Relaxed structures from a DFT study of these cases:
- dicarbonyl(methylcyclopentadienyl)(nitrosyl)molybdenum adsorbed on a full inhibitor layer of acetic acid (bound by AcOH + NH2* → C2H3O2* + NH3; 4.3 per nm²) on amorphous Si3N4 with 4.3 NH2 and 4.3 NH per nm²
- the reaction [C2H3O2]* + Mo(MeCp)(CO)2(NO) → [C2H3O2]Mo(MeCp)(CO)(NO)* + CO (Mo(MeCp)(CO)2(NO) = dicarbonyl(methylcyclopentadienyl)(nitrosyl)molybdenum) at a full inhibitor layer of acetic acid (bound by AcOH + NH2* → C2H3O2* + NH3; 4.3 per nm²) on amorphous Si3N4 with 4.3 NH2 and 4.3 NH per nm²
- the reaction Mo(MeCp)(CO)2(NO) → Mo(MeCp)(CO)(NO)* + CO (Mo(MeCp)(CO)2(NO) = dicarbonyl(methylcyclopentadienyl)(nitrosyl)molybdenum) at a full inhibitor layer of acetic acid (bound by AcOH + NH2* → C2H3O2* + NH3; 4.3 per nm²) on amorphous Si3N4 with 4.3 NH2 and 4.3 NH per nm²
- the reaction N-H* + Mo(MeCp)(CO)2(NO) → N-Mo(CO)2(NO)* + MeCpH (Mo(MeCp)(CO)2(NO) = dicarbonyl(methylcyclopentadienyl)(nitrosyl)molybdenum) at a full inhibitor layer of acetic acid (bound by AcOH + NH2* → C2H3O2* + NH3; 4.3 per nm²) on amorphous Si3N4 with 4.3 NH2 and 4.3 NH per nm²
- dicarbonyl(methylcyclopentadienyl)(nitrosyl)molybdenum adsorbed on a full inhibitor layer of acetic acid (bound by AcOH + NH2* → C2H3O2* + NH3; 4.3 per nm²), less one molecule per cell, on amorphous Si3N4 with 4.3 NH2 and 4.3 NH per nm²
- the reaction [C2H3O2]* + Mo(MeCp)(CO)2(NO) → [C2H3O2]Mo(MeCp)(CO)(NO)* + CO (Mo(MeCp)(CO)2(NO) = dicarbonyl(methylcyclopentadienyl)(nitrosyl)molybdenum) at a full inhibitor layer of acetic acid (bound by AcOH + NH2* → C2H3O2* + NH3; 4.3 per nm²), less one molecule per cell, on amorphous Si3N4 with 4.3 NH2 and 4.3 NH per nm²
- the reaction Mo(MeCp)(CO)2(NO) → Mo(MeCp)(CO)(NO)* + CO (Mo(MeCp)(CO)2(NO) = dicarbonyl(methylcyclopentadienyl)(nitrosyl)molybdenum) at a full inhibitor layer of acetic acid (bound by AcOH + NH2* → C2H3O2* + NH3; 4.3 per nm²), less one molecule per cell, on amorphous Si3N4 with 4.3 NH2 and 4.3 NH per nm²
- the reaction N-H* + Mo(MeCp)(CO)2(NO) → N-Mo(CO)2(NO)* + MeCpH (Mo(MeCp)(CO)2(NO) = dicarbonyl(methylcyclopentadienyl)(nitrosyl)molybdenum) at a full inhibitor layer of acetic acid (bound by AcOH + NH2* → C2H3O2* + NH3; 4.3 per nm²), less one molecule per cell, on amorphous Si3N4 with 4.3 NH2 and 4.3 NH per nm²

They can include metastable forms and reference structures, such as a clean host or a free molecule. Learned potentials proposed many of the starting structures, and made any amorphous part.

A slab (C17H40MoN42O12Si31), relaxed in r2SCAN+rVV10 with the first 39 atoms held:
143
Lattice="10.7284 0 0 0.5929 10.8538 0 0 0 30" pbc="T T F"
H 2.188 4.547 6
H 5.754 2.33 6.18
H 10.494 4.261 6.169
H 3.997 7.335 6.398
H 6.981 8.052 6.417
H 3.483 2.948 6.589
H 6.258 10.457 6.727
H 5.228 4.859 6.786
Si 1.007 4.577 6.898
H 1.956 8.568 7.009
H 10.335 1.802 7.178
N 3.734 6.919 7.282
Si 5.192 1.868 7.478
N 3.711 2.662 7.536
N 8.811 6.255 7.483
H 2.967 10.382 7.474
N 5.474 0.144 7.553
H 8.732 0.884 7.606
H 11.187 8.916 7.608
N 0.959 6.191 7.706
Si 7.428 7.49 7.714
N 8.138 0.096 7.828
Si 4.791 5.75 7.882
Si 2.231 7.385 7.867
N 10.335 8.554 8.019
N 1.193 3.546 8.275
Si 10.277 6.88 8.401
N 3.258 10.443 8.433
Si 10.619 2.415 8.501
N 6.178 6.616 8.522
Si 6.697 0.455 8.707
N 6.376 2.136 8.839
Si 2.889 3.427 8.774
Si 9.291 9.658 8.783
Si 8.696 4.95 8.914
N 7.897 8.588 8.904
N 9.094 3.269 8.985
N 3.942 4.813 9.137
N 2.371 7.853 9.543
Si 2.249 0.792 9.618
N 0.528 1.137 9.579
Si 3.482 9.262 9.637
Si 7.496 3.034 9.839
N 9.797 5.96 9.793
N 7.272 4.743 9.883
N 3.084 2.252 9.983
N 4.974 8.637 10.019
Si 6.632 8.922 10.028
Si 6.419 6.2 10.212
N 7.105 10.531 10.336
N 9.648 10.492 10.329
Si 3.938 5.088 10.826
N 3.388 10.556 10.822
Si 10.509 0.269 10.926
Si 1.969 7.059 11.092
N 7.038 7.594 11.078
N 5.009 6.29 11.235
N 2.299 5.334 11.253
N 7.789 2.475 11.464
Si 10.021 5.745 11.459
Si 8.415 10.298 11.523
Si 3.674 2.455 11.593
N 4.685 3.781 11.586
Si 4.713 7.941 11.642
N 0.385 7.045 11.743
N 0.919 9.704 11.722
N 10.518 4.119 11.852
N 3.029 7.991 12.136
N 4.729 1.268 12.218
N 10.485 1.377 12.293
Si 9.423 2.767 12.305
Si 1.452 4.244 12.327
Si 4.357 10.715 12.27
N 8.955 8.826 12.389
Si 6.453 1.727 12.507
N 2.226 2.706 12.531
H 4.97 4.079 12.516
N 8.704 5.997 12.521
Si 7.912 7.478 12.514
Si 10.623 8.53 12.455
N 5.225 9.291 12.615
N 7.299 0.317 12.863
Si 2.147 9.342 12.866
Si 1.281 1.418 13.209
N 2.905 10.836 13.334
H 8.696 5.452 13.379
H 5.803 9.248 13.441
O 6.315 2.845 13.749
O 6.847 7.546 13.787
H 8.025 10.815 13.806
O 9.078 3.186 13.872
O 1.444 4.934 13.884
N 0.942 8.558 13.933
O 3.677 5.141 13.962
H 1.213 7.597 14.124
C 2.597 5.198 14.522
O 0.866 1.899 14.742
H 3.479 2.632 14.838
O 8.869 1.224 14.968
C 8.928 2.422 15.004
C 5.973 2.454 15.009
C 6.845 6.947 14.997
O 5.831 1.293 15.294
O 7.683 6.144 15.316
H 4.764 7.219 15.269
H 3.319 0.986 15.363
O 7.92 9.608 15.462
H 4.932 4.196 15.565
N 9.051 9.245 15.6
C 3.103 2.011 15.653
C 1.649 2.255 15.797
C 5.687 7.388 15.828
C 5.788 3.621 15.919
H 6.639 4.292 15.86
C 2.425 5.578 15.948
H 2.034 6.602 15.993
H 5.783 8.458 16.022
Mo 10.729 8.828 16.05
H 2.469 10.584 16.025
H 8.599 4.258 16.082
C 8.894 3.23 16.246
C 10.322 6.964 16.34
H 1.683 4.953 16.439
H 3.381 5.541 16.463
H 3.606 2.251 16.581
H 9.915 3.246 16.63
O 1.153 2.75 16.774
O 10.143 5.9 16.782
H 5.672 6.841 16.767
C 1.802 10.175 16.764
H 5.634 3.282 16.939
H 10.338 0.855 16.961
H 8.265 2.729 16.98
H 2.806 8.234 17.264
C 0.621 10.763 17.259
C 1.959 8.894 17.377
C 0.848 8.68 18.248
C 10.746 9.832 18.151
H 9.819 9.976 18.685
H 1.119 6.625 18.808
C 0.676 7.542 19.196
H 10.351 7.344 19.393
H 1.163 7.775 20.147

A slab (C18H40MoN42O13Si31), relaxed in r2SCAN+rVV10 with the first 39 atoms held:
145
Lattice="10.7284 0 0 0.5929 10.8538 0 0 0 30" pbc="T T F"
H 2.188 4.547 6
H 5.754 2.33 6.18
H 10.494 4.261 6.169
H 3.997 7.335 6.398
H 6.981 8.052 6.417
H 3.483 2.948 6.589
H 6.258 10.457 6.727
H 5.228 4.859 6.786
Si 1.007 4.577 6.898
H 1.956 8.568 7.009
H 10.335 1.802 7.178
N 3.734 6.919 7.282
Si 5.192 1.868 7.478
N 3.711 2.662 7.536
N 8.811 6.255 7.483
H 2.967 10.382 7.474
N 5.474 0.144 7.553
H 8.732 0.884 7.606
H 11.187 8.916 7.608
N 0.959 6.191 7.706
Si 7.428 7.49 7.714
N 8.138 0.096 7.828
Si 4.791 5.75 7.882
Si 2.231 7.385 7.867
N 10.335 8.554 8.019
N 1.193 3.546 8.275
Si 10.277 6.88 8.401
N 3.258 10.443 8.433
Si 10.619 2.415 8.501
N 6.178 6.616 8.522
Si 6.697 0.455 8.707
N 6.376 2.136 8.839
Si 2.889 3.427 8.774
Si 9.291 9.658 8.783
Si 8.696 4.95 8.914
N 7.897 8.588 8.904
N 9.094 3.269 8.985
N 3.942 4.813 9.137
N 2.371 7.853 9.543
Si 2.266 0.801 9.617
N 0.544 1.147 9.578
Si 3.477 9.265 9.639
Si 7.493 3.034 9.827
N 9.796 5.968 9.786
N 7.273 4.743 9.893
N 3.092 2.272 9.998
N 4.98 8.651 10.026
Si 6.638 8.92 10.036
Si 6.416 6.201 10.211
N 7.118 10.528 10.345
N 9.659 10.507 10.308
Si 3.931 5.092 10.828
N 3.423 10.57 10.807
Si 10.542 0.23 10.905
Si 1.955 7.088 11.117
N 7.041 7.583 11.083
N 4.996 6.302 11.22
N 2.309 5.34 11.314
Si 10.033 5.746 11.448
N 7.77 2.465 11.451
Si 8.453 10.282 11.504
Si 3.69 2.454 11.613
N 4.672 3.805 11.637
Si 4.692 7.952 11.631
N 0.975 9.647 11.601
N 10.492 4.061 11.71
N 11.108 7.043 11.768
N 4.755 1.254 12.194
Si 9.426 2.73 12.238
N 3.035 8.001 12.156
N 10.488 1.341 12.294
Si 1.4 4.193 12.267
Si 4.369 10.7 12.262
N 8.974 8.821 12.375
Si 6.473 1.682 12.493
H 5.079 4.109 12.517
N 8.747 6.014 12.542
Si 7.935 7.487 12.504
Si 10.667 8.559 12.52
N 2.234 2.703 12.553
N 5.278 9.276 12.615
N 7.423 0.343 12.858
Si 2.103 9.362 12.899
H 8.42 5.246 13.114
Si 1.288 1.394 13.214
N 2.933 10.843 13.313
H 5.521 9.167 13.593
O 9.041 3.263 13.759
O 1.084 4.841 13.793
H 8.019 10.756 13.763
O 6.304 2.668 13.851
N 0.877 8.793 13.941
H 3.529 6.379 13.957
O 7.096 7.606 13.971
O 6.199 5.557 14.078
H 3.589 4.658 14.372
C 1.699 5.621 14.636
C 6.521 6.584 14.631
O 0.861 1.907 14.73
C 3.183 5.623 14.669
C 5.949 2.093 15.017
C 8.937 2.866 15.044
O 5.751 0.902 15.126
H 9.585 7.556 15.073
H 3.55 1.369 15.361
O 8.704 1.733 15.375
O 1.009 6.335 15.361
H 7.775 9.402 15.539
H 8.659 4.914 15.591
H 9.272 10.291 15.588
H 3.524 5.897 15.665
C 1.682 2.285 15.753
O 4.176 8.958 15.841
N 3.019 8.72 15.915
H 6.384 3.961 15.969
C 9.141 4.015 15.977
H 10.215 4.211 16.02
C 9.454 8.138 15.973
H 2.407 0.304 16.089
C 2.762 1.328 16.113
C 5.783 3.074 16.133
C 6.377 6.835 16.099
Mo 1.273 8.378 16.065
C 8.743 9.452 16.055
H 4.734 3.384 16.166
O 1.51 3.343 16.304
H 6.217 7.885 16.324
H 5.574 6.228 16.509
H 7.314 6.537 16.577
C 0.935 10.163 16.842
H 8.783 3.764 16.973
H 3.173 1.584 17.086
H 6.02 2.588 17.077
C 9.594 7.651 17.246
O 0.098 0.293 17.391
H 9.956 6.661 17.5
C 8.548 9.667 17.524
H 6.34 0.187 17.659
H 7.931 0.914 17.766
C 1.603 7.803 17.954
C 7.343 0.044 18.074
C 9.056 8.606 18.197
O 1.844 7.507 19.04
H 7.284 0.014 19.161
H 9.083 8.487 19.272

A slab (C12H32MoN42O13Si31), relaxed in r2SCAN+rVV10 with the first 39 atoms held:
131
Lattice="10.7284 0 0 0.5929 10.8538 0 0 0 30" pbc="T T F"
H 2.188 4.547 6
H 5.754 2.33 6.18
H 10.494 4.261 6.169
H 3.997 7.335 6.398
H 6.981 8.052 6.417
H 3.483 2.948 6.589
H 6.258 10.457 6.727
H 5.228 4.859 6.786
Si 1.007 4.577 6.898
H 1.956 8.568 7.009
H 10.335 1.802 7.178
N 3.734 6.919 7.282
Si 5.192 1.868 7.478
N 3.711 2.662 7.536
N 8.811 6.255 7.483
H 2.967 10.382 7.474
N 5.474 0.144 7.553
H 8.732 0.884 7.606
H 11.187 8.916 7.608
N 0.959 6.191 7.706
Si 7.428 7.49 7.714
N 8.138 0.096 7.828
Si 4.791 5.75 7.882
Si 2.231 7.385 7.867
N 10.335 8.554 8.019
N 1.193 3.546 8.275
Si 10.277 6.88 8.401
N 3.258 10.443 8.433
Si 10.619 2.415 8.501
N 6.178 6.616 8.522
Si 6.697 0.455 8.707
N 6.376 2.136 8.839
Si 2.889 3.427 8.774
Si 9.291 9.658 8.783
Si 8.696 4.95 8.914
N 7.897 8.588 8.904
N 9.094 3.269 8.985
N 3.942 4.813 9.137
N 2.371 7.853 9.543
Si 2.266 0.797 9.614
N 0.546 1.16 9.58
Si 3.473 9.264 9.641
Si 7.49 3.036 9.839
N 9.793 5.967 9.797
N 7.27 4.748 9.89
N 3.106 2.258 9.974
N 4.972 8.636 9.999
Si 6.621 8.928 10.019
Si 6.407 6.204 10.219
N 7.107 10.531 10.339
N 9.65 10.538 10.292
Si 3.925 5.084 10.824
N 3.408 10.566 10.81
Si 10.528 0.255 10.895
Si 1.981 7.074 11.108
N 6.978 7.62 11.13
N 4.988 6.29 11.22
N 2.295 5.328 11.262
N 7.761 2.482 11.475
Si 10.033 5.758 11.465
Si 8.442 10.294 11.484
Si 3.67 2.432 11.593
N 4.639 3.793 11.649
Si 4.729 7.951 11.638
N 0.98 9.667 11.576
N 10.506 4.112 11.846
N 0.406 7.036 11.767
N 4.737 1.237 12.166
N 3.043 8.008 12.152
N 10.438 1.342 12.295
Si 9.407 2.754 12.28
Si 1.449 4.199 12.296
N 9.006 8.825 12.283
Si 4.335 10.697 12.279
Si 10.672 8.564 12.432
Si 6.433 1.678 12.49
N 2.192 2.646 12.484
H 5.009 4.089 12.547
N 8.699 6.018 12.514
Si 7.951 7.519 12.514
N 5.197 9.272 12.679
N 7.275 0.252 12.851
Si 2.101 9.36 12.881
H 6.107 9.467 13.078
Si 1.255 1.384 13.203
H 8.604 5.38 13.294
N 2.899 10.838 13.322
H 7.735 0.167 13.752
O 6.257 2.688 13.828
O 9.033 3.237 13.826
O 1.734 4.745 13.853
N 0.84 8.803 13.907
O 7.21 7.841 13.978
O 5.929 6.035 14.291
C 6.23 7.164 14.611
O 0.81 1.87 14.714
C 1.537 5.691 14.723
O 0.445 6.245 14.845
C 5.665 2.184 14.943
O 5.376 1.015 15.047
C 8.822 2.647 15.027
H 3.648 5.708 15.062
O 8.561 1.479 15.153
H 4.679 8.432 15.207
C 2.727 5.991 15.568
H 5.664 4.213 15.671
C 5.559 7.976 15.671
H 2.752 7.047 15.836
Mo 10.968 8.239 15.822
H 3.318 0.929 15.865
C 1.533 2.075 15.856
C 5.416 3.209 16.003
H 8.252 4.472 15.959
H 6.198 8.778 16.026
C 8.937 3.639 16.136
H 9.951 4.044 16.14
H 2.464 10.822 16.095
C 2.337 0.918 16.349
H 4.366 3.156 16.3
O 1.475 3.144 16.406
H 2.629 5.412 16.49
H 5.242 7.336 16.491
C 9.209 7.812 16.521
C 10.79 10.037 16.639
H 6.007 2.94 16.88
O 8.185 7.493 16.952
H 8.726 3.162 17.089
O 10.113 0.164 17.231
H 2.474 1.017 17.423
N 0.828 7.686 17.433
O 1.344 7.357 18.436

A slab (C10H33N41O10Si31), relaxed in r2SCAN+rVV10 with the first 39 atoms held:
125
Lattice="10.7284 0 0 0.5929 10.8538 0 0 0 25" pbc="T T F"
H 2.188 4.547 6
H 5.754 2.33 6.18
H 10.494 4.261 6.169
H 3.997 7.335 6.398
H 6.981 8.052 6.418
H 3.483 2.948 6.589
H 6.258 10.457 6.727
H 5.228 4.859 6.786
Si 1.007 4.577 6.898
H 1.956 8.568 7.009
H 10.335 1.802 7.179
N 3.734 6.919 7.282
Si 5.192 1.868 7.478
N 3.711 2.662 7.536
N 8.811 6.255 7.483
H 2.967 10.382 7.474
N 5.474 0.144 7.553
H 8.732 0.884 7.606
H 11.187 8.916 7.608
N 0.959 6.191 7.706
Si 7.428 7.49 7.714
N 8.138 0.096 7.828
Si 4.791 5.75 7.882
Si 2.231 7.385 7.867
N 10.335 8.554 8.019
N 1.193 3.546 8.275
Si 10.277 6.88 8.401
N 3.258 10.443 8.433
Si 10.619 2.415 8.501
N 6.178 6.616 8.522
Si 6.697 0.455 8.707
N 6.376 2.136 8.839
Si 2.889 3.427 8.774
Si 9.291 9.658 8.783
Si 8.696 4.95 8.914
N 7.897 8.588 8.904
N 9.094 3.269 8.985
N 3.942 4.813 9.137
N 2.371 7.853 9.543
Si 2.259 0.792 9.617
N 0.536 1.144 9.576
Si 3.485 9.259 9.635
Si 7.493 3.038 9.837
N 9.797 5.961 9.79
N 7.269 4.743 9.878
N 3.079 2.263 9.987
N 4.978 8.628 10.015
Si 6.633 8.918 10.033
Si 6.418 6.199 10.213
N 7.103 10.529 10.344
N 9.641 10.511 10.317
Si 3.933 5.091 10.829
N 3.415 10.557 10.808
Si 10.514 0.262 10.905
Si 1.969 7.068 11.104
N 7.046 7.587 11.084
N 5.011 6.289 11.238
N 2.301 5.336 11.273
N 7.774 2.504 11.476
Si 10.033 5.748 11.451
Si 8.419 10.296 11.516
Si 3.667 2.456 11.598
N 4.659 3.798 11.636
Si 4.708 7.94 11.641
N 0.963 9.686 11.622
N 0.386 7.049 11.749
N 10.514 4.107 11.827
N 4.75 1.263 12.149
N 3.036 7.995 12.14
N 10.465 1.36 12.291
Si 9.421 2.766 12.278
Si 1.446 4.233 12.331
Si 4.381 10.712 12.254
Si 10.652 8.562 12.437
N 8.976 8.834 12.366
Si 6.44 1.716 12.493
N 2.22 2.698 12.546
N 8.705 5.989 12.507
Si 7.944 7.488 12.501
H 4.886 4.107 12.578
N 5.25 9.284 12.603
Si 2.146 9.363 12.845
N 7.29 0.3 12.867
Si 1.284 1.393 13.199
N 2.937 10.845 13.304
H 8.766 5.481 13.382
H 5.801 9.245 13.446
H 7.777 0.244 13.756
O 6.275 2.719 13.834
O 9.068 3.181 13.851
O 1.336 4.95 13.861
O 6.946 7.558 13.85
N 0.877 8.793 13.879
O 3.545 5.168 14.21
C 2.399 5.333 14.578
H 0.968 8.099 14.606
O 0.85 1.795 14.738
C 5.634 2.279 14.951
C 8.96 2.562 15.048
O 5.207 1.155 15.063
C 7.169 7.067 15.086
O 8.622 1.412 15.18
O 8.21 6.548 15.409
H 5.114 6.751 15.497
H 5.673 4.323 15.611
H 2.755 0.072 15.922
C 1.614 1.826 15.868
C 2.034 5.993 15.873
H 0.968 6.202 15.94
C 5.553 3.323 16.018
H 2.619 6.906 15.991
C 5.971 7.245 15.964
H 5.736 8.309 16.042
H 10.316 3.835 16.051
H 8.653 4.38 16.117
C 9.286 3.492 16.169
O 1.972 2.877 16.33
H 1.648 10.666 16.314
C 1.898 0.486 16.461
H 4.598 3.23 16.533
H 6.352 3.125 16.736
H 2.307 5.31 16.679
H 6.16 6.832 16.951
H 9.166 2.983 17.122
H 2.155 0.595 17.512

A slab (C18H40MoN42O13Si31), relaxed in r2SCAN+rVV10 with the first 39 atoms held:
145
Lattice="10.7284 0 0 0.5929 10.8538 0 0 0 30" pbc="T T F"
H 2.188 4.547 6
H 5.754 2.33 6.18
H 10.494 4.261 6.169
H 3.997 7.335 6.398
H 6.981 8.052 6.417
H 3.483 2.948 6.589
H 6.258 10.457 6.727
H 5.228 4.859 6.786
Si 1.007 4.577 6.898
H 1.956 8.568 7.009
H 10.335 1.802 7.178
N 3.734 6.919 7.282
Si 5.192 1.868 7.478
N 3.711 2.662 7.536
N 8.811 6.255 7.483
H 2.967 10.382 7.474
N 5.474 0.144 7.553
H 8.732 0.884 7.606
H 11.187 8.916 7.608
N 0.959 6.191 7.706
Si 7.428 7.49 7.714
N 8.138 0.096 7.828
Si 4.791 5.75 7.882
Si 2.231 7.385 7.867
N 10.335 8.554 8.019
N 1.193 3.546 8.275
Si 10.277 6.88 8.401
N 3.258 10.443 8.433
Si 10.619 2.415 8.501
N 6.178 6.616 8.522
Si 6.697 0.455 8.707
N 6.376 2.136 8.839
Si 2.889 3.427 8.774
Si 9.291 9.658 8.783
Si 8.696 4.95 8.914
N 7.897 8.588 8.904
N 9.094 3.269 8.985
N 3.942 4.813 9.137
N 2.371 7.853 9.543
Si 2.253 0.792 9.616
N 0.529 1.143 9.579
Si 3.478 9.261 9.64
Si 7.492 3.037 9.837
N 9.798 5.963 9.789
N 7.27 4.746 9.885
N 3.078 2.26 9.984
N 4.974 8.631 10.01
Si 6.623 8.921 10.014
Si 6.407 6.199 10.211
N 7.1 10.526 10.345
N 9.642 10.504 10.319
Si 3.93 5.09 10.83
N 3.399 10.561 10.811
Si 10.516 0.254 10.913
Si 1.979 7.081 11.112
N 7.017 7.602 11.088
N 5.004 6.291 11.237
N 2.303 5.345 11.277
Si 10.056 5.747 11.446
N 7.773 2.488 11.472
Si 8.42 10.288 11.508
Si 3.66 2.45 11.597
N 4.659 3.79 11.63
N 0.954 9.677 11.635
Si 4.729 7.951 11.655
N 10.525 4.104 11.811
N 0.392 7.055 11.751
N 3.048 8.019 12.146
N 4.737 1.251 12.155
N 10.452 1.359 12.297
Si 9.424 2.769 12.263
Si 1.453 4.236 12.335
Si 4.346 10.71 12.271
N 8.961 8.822 12.369
Si 6.426 1.709 12.487
N 2.213 2.692 12.541
N 8.732 5.995 12.506
Si 7.943 7.47 12.483
Si 10.644 8.556 12.459
H 4.871 4.101 12.576
N 5.205 9.283 12.679
N 7.257 0.273 12.867
Si 2.13 9.364 12.874
H 6.116 9.486 13.065
Si 1.268 1.401 13.211
H 8.636 5.341 13.272
N 2.914 10.852 13.315
H 7.762 0.228 13.749
O 6.278 2.725 13.818
O 9.059 3.252 13.817
O 6.856 7.396 13.767
O 1.354 4.948 13.861
N 0.856 8.806 13.894
O 3.576 5.061 14.164
C 2.449 5.272 14.569
O 0.828 1.812 14.741
H 0.894 8.23 14.722
C 5.666 2.287 14.952
C 8.921 2.669 15.029
O 5.256 1.156 15.072
C 7.042 7.508 15.068
O 8.604 1.513 15.17
H 5.133 6.62 15.356
O 8.162 7.753 15.514
H 5.873 4.309 15.65
H 2.515 6.98 15.813
C 1.628 1.894 15.855
C 2.15 5.952 15.862
C 5.801 7.319 15.863
H 5.287 8.285 15.923
H 2.869 0.216 15.99
C 5.586 3.329 16.019
H 8.654 4.564 15.986
C 9.202 3.632 16.134
H 10.266 3.883 16.106
H 1.087 5.961 16.09
O 1.974 2.969 16.266
H 1.77 10.702 16.324
H 4.565 3.355 16.402
C 1.963 0.584 16.48
H 2.691 5.447 16.661
H 6.655 10.389 16.686
H 6.242 3.027 16.839
H 6.046 6.999 16.875
H 8.951 3.203 17.1
H 8.511 0.425 17.189
O 1.072 8.534 17.245
C 10.643 8.353 17.264
H 2.174 0.727 17.538
Mo 8.744 8.247 17.594
C 7.242 10.125 17.557
C 8.549 10.601 17.821
N 8.86 6.575 18.243
C 6.848 9.263 18.609
H 5.891 8.776 18.72
O 8.909 5.525 18.798
C 9.004 10.02 19.053
H 11.079 10.56 19.094
C 5.584 1.853 19.362
C 7.946 9.186 19.523
O 4.697 1.24 19.688
C 10.256 10.376 19.785
H 9.513 0.429 20.377
H 7.964 8.614 20.44
H 10.557 9.576 20.461

A slab (C17H40MoN42O12Si31), relaxed in r2SCAN+rVV10 with the first 39 atoms held:
143
Lattice="10.7284 0 0 0.5929 10.8538 0 0 0 30" pbc="T T F"
H 2.188 4.547 6
H 5.754 2.33 6.18
H 10.494 4.261 6.169
H 3.997 7.335 6.398
H 6.981 8.052 6.417
H 3.483 2.948 6.589
H 6.258 10.457 6.727
H 5.228 4.859 6.786
Si 1.007 4.577 6.898
H 1.956 8.568 7.009
H 10.335 1.802 7.178
N 3.734 6.919 7.282
Si 5.192 1.868 7.478
N 3.711 2.662 7.536
N 8.811 6.255 7.483
H 2.967 10.382 7.474
N 5.474 0.144 7.553
H 8.732 0.884 7.606
H 11.187 8.916 7.608
N 0.959 6.191 7.706
Si 7.428 7.49 7.714
N 8.138 0.096 7.828
Si 4.791 5.75 7.882
Si 2.231 7.385 7.867
N 10.335 8.554 8.019
N 1.193 3.546 8.275
Si 10.277 6.88 8.401
N 3.258 10.443 8.433
Si 10.619 2.415 8.501
N 6.178 6.616 8.522
Si 6.697 0.455 8.707
N 6.376 2.136 8.839
Si 2.889 3.427 8.774
Si 9.291 9.658 8.783
Si 8.696 4.95 8.914
N 7.897 8.588 8.904
N 9.094 3.269 8.985
N 3.942 4.813 9.137
N 2.371 7.853 9.543
Si 2.254 0.793 9.615
N 0.531 1.142 9.576
Si 3.477 9.262 9.641
Si 7.491 3.038 9.837
N 9.798 5.963 9.79
N 7.271 4.747 9.885
N 3.08 2.26 9.983
N 4.974 8.633 10.01
Si 6.623 8.922 10.014
Si 6.407 6.2 10.212
N 7.101 10.527 10.345
N 9.643 10.503 10.316
Si 3.93 5.09 10.831
N 3.397 10.562 10.813
Si 10.517 0.253 10.908
Si 1.98 7.081 11.113
N 7.016 7.604 11.09
N 5.004 6.292 11.236
N 2.302 5.345 11.276
Si 10.055 5.748 11.448
N 7.772 2.489 11.47
Si 8.422 10.289 11.507
Si 3.662 2.45 11.597
N 4.66 3.79 11.629
N 0.954 9.678 11.636
Si 4.73 7.951 11.655
N 10.523 4.106 11.817
N 0.392 7.054 11.753
N 3.048 8.019 12.145
N 4.737 1.251 12.157
N 10.451 1.359 12.286
Si 9.422 2.766 12.259
Si 1.454 4.236 12.335
Si 4.345 10.711 12.274
N 8.963 8.824 12.367
Si 6.426 1.71 12.489
N 2.212 2.69 12.537
N 8.731 5.998 12.508
Si 7.943 7.474 12.485
Si 10.645 8.556 12.46
H 4.87 4.1 12.576
N 5.204 9.284 12.68
N 7.262 0.275 12.865
Si 2.131 9.364 12.874
H 6.116 9.488 13.064
Si 1.265 1.401 13.202
H 8.625 5.34 13.269
N 2.914 10.852 13.322
H 7.752 0.217 13.753
O 6.279 2.726 13.82
O 9.055 3.234 13.817
O 6.862 7.408 13.774
O 1.366 4.933 13.87
N 0.858 8.804 13.895
O 3.592 5.076 14.14
C 2.469 5.248 14.571
O 0.791 1.782 14.728
H 0.898 8.227 14.721
C 5.694 2.264 14.96
C 8.929 2.662 15.033
O 5.308 1.124 15.071
C 7.039 7.573 15.071
O 8.594 1.514 15.195
H 5.126 6.702 15.376
O 8.154 7.84 15.515
H 5.897 4.278 15.689
C 1.582 1.838 15.848
C 2.181 5.872 15.895
H 2.51 6.913 15.872
C 5.791 7.416 15.863
H 5.284 8.387 15.883
C 5.611 3.291 16.041
H 10.289 3.929 16.036
H 8.651 4.545 16.006
O 2.207 2.829 16.113
C 9.241 3.634 16.124
H 1.125 5.843 16.15
H 2.576 10.644 16.083
H 4.588 3.307 16.418
C 1.51 0.591 16.656
H 2.762 5.36 16.661
H 0.471 0.29 16.789
H 6.768 10.555 16.764
H 6.265 2.977 16.858
H 6.029 7.129 16.886
H 9.053 3.202 17.102
H 8.665 0.441 17.302
C 10.648 8.311 17.271
O 1.082 8.452 17.262
H 2.012 0.718 17.611
Mo 8.745 8.279 17.605
C 7.337 10.236 17.627
C 8.668 10.625 17.91
N 8.777 6.588 18.211
C 6.892 9.362 18.648
O 8.773 5.521 18.738
H 5.91 8.924 18.738
C 9.086 9.976 19.122
H 11.193 10.378 19.202
C 7.98 9.188 19.56
C 10.348 10.236 19.876
H 9.656 0.286 20.484
H 7.964 8.584 20.456
H 10.585 9.405 20.539
